Relaxed structures from a DFT study of Li on Co's site in CoSi (P213)

They can include metastable forms and reference structures, such as a clean host or a free molecule. Learned potentials proposed many of the starting structures, and made any amorphous part.

A periodic cell (Co63LiSi64), relaxed in PBEsol:
128
Lattice="0 8.7707 8.7707 8.7707 0 8.7707 8.7707 8.7707 0" pbc="T T T"
Co 5.023 5.03 0.638
Li 0.657 0.66 0.658
Co 8.144 7.258 1.53
Co 3.756 2.851 1.551
Co 1.549 3.76 2.85
Co 5.936 3.751 2.834
Co 5.92 8.122 2.839
Co 10.321 8.182 2.767
Si 5.069 5.894 2.88
Si 9.46 10.311 2.962
Si 3.701 3.704 3.703
Co 2.832 5.939 3.75
Co 7.22 5.952 3.735
Si 8.085 8.1 3.682
Co 2.848 1.552 3.758
Co 7.206 10.327 3.754
Co 5.026 0.639 5.024
Co 0.636 5.026 5.028
Co 5.027 5.03 5.028
Co 9.408 5.031 5.02
Co 5.018 9.411 5.03
Co 9.413 9.401 5.039
Si 5.891 2.882 5.071
Si 5.886 7.266 5.075
Si 10.273 7.265 5.072
Si 10.282 11.655 5.086
Co 3.748 2.835 5.938
Co 8.119 2.841 5.922
Si 2.879 5.072 5.892
Si 7.263 5.077 5.888
Co 8.127 7.219 5.932
Co 12.513 7.217 5.936
Si 7.26 9.454 5.893
Si 11.656 9.456 5.899
Co 8.129 11.601 5.939
Co 3.733 7.223 5.95
Co 5.948 3.736 7.222
Co 10.324 3.756 7.207
Co 5.93 8.131 7.218
Co 10.32 8.13 7.217
Co 14.706 8.137 7.213
Co 5.934 12.517 7.216
Co 10.322 12.513 7.221
Si 5.073 5.889 7.264
Si 9.451 5.895 7.262
Co 1.528 8.148 7.256
Si 5.07 10.276 7.263
Si 9.455 10.276 7.27
Si 13.846 10.279 7.262
Si 9.449 14.651 7.264
Co 7.255 1.531 8.146
Si 8.097 3.683 8.087
Co 2.838 5.924 8.121
Co 7.216 5.933 8.129
Co 11.597 5.94 8.131
Si 3.68 8.088 8.099
Si 8.08 8.083 8.081
Si 12.463 8.083 8.08
Co 7.216 10.323 8.128
Co 11.604 10.324 8.131
Si 8.078 12.466 8.081
Si 12.472 12.465 8.083
Co 7.211 14.71 8.135
Co 2.766 10.324 8.18
Co 5.028 5.021 9.409
Co 9.398 5.04 9.415
Co 5.037 9.416 9.4
Co 9.409 9.412 9.41
Co 13.784 9.415 9.402
Co 9.401 13.787 9.414
Si 10.273 15.975 9.442
Si 10.308 2.963 9.462
Si 5.892 7.263 9.452
Si 10.273 7.272 9.457
Si 14.647 7.266 9.451
Si 10.275 11.647 9.459
Si 14.666 11.647 9.452
Si 5.898 11.659 9.455
Co 8.179 2.769 10.323
Si 7.262 5.074 10.274
Si 11.651 5.087 10.284
Co 3.753 7.209 10.325
Co 8.127 7.219 10.321
Co 12.51 7.223 10.323
Si 15.972 9.444 10.274
Si 2.96 9.463 10.31
Si 7.269 9.458 10.275
Si 11.644 9.46 10.277
Co 8.129 11.607 10.323
Co 12.517 11.604 10.322
Si 7.261 13.849 10.278
Si 11.652 13.837 10.275
Co 5.937 8.132 11.599
Co 10.321 8.132 11.605
Si 9.457 10.279 11.646
Co 10.321 12.52 11.603
Co 14.72 12.51 11.593
Si 9.45 14.67 11.646
Si 13.844 14.658 11.648
Si 9.453 5.901 11.658
Si 5.084 10.285 11.653
Si 13.834 10.277 11.653
Co 7.214 5.937 12.515
Si 8.08 8.081 12.465
Si 12.462 8.084 12.474
Co 7.219 10.325 12.511
Co 11.601 10.324 12.519
Si 8.081 12.475 12.463
Si 12.466 12.469 12.468
Si 16.847 12.475 12.471
Co 11.591 14.723 12.509
Si 12.469 16.85 12.473
Si 10.276 7.264 13.847
Co 9.412 9.404 13.786
Si 14.655 11.65 13.846
Si 10.273 11.655 13.835
Co 13.789 13.793 13.791
Si 14.66 16.034 13.841
Si 7.263 9.452 14.649
Co 8.134 7.214 14.708
Si 11.644 9.454 14.668
Co 12.507 11.594 14.722
Si 11.646 13.847 14.656
Si 16.031 13.842 14.661
Si 9.441 10.276 15.973
Si 13.839 14.663 16.032
Si 12.471 12.473 16.849
Si 16.851 16.854 16.853
